Relaxed crystal structures

Li4TeO5 (P-1), relaxed in PBE:
{"group": "P-1", "cell": {"a": 5.27, "b": 7.835, "c": 5.176, "alpha": 102.36, "beta": 102.02, "gamma": 107.07}, "sites": [["Te", "2i", 0.2095, 0.2115, 0.11], ["O", "2i", 0.8335, 0.0455, 0.1341], ["O", "2i", 0.5556, 0.3289, 0.0511], ["O", "2i", 0.1782, 0.4266, 0.3381], ["O", "2i", 0.3909, 0.1531, 0.4249], ["O", "2i", 0.0086, 0.2503, 0.7831], ["Li", "2i", 0.6109, 0.115, 0.7727], ["Li", "2i", 0.7997, 0.318, 0.4191], ["Li", "2i", 0.3794, 0.3945, 0.706], ["Li", "1b", 0, 0, 0.5], ["Li", "1c", 0, 0.5, 0]]}
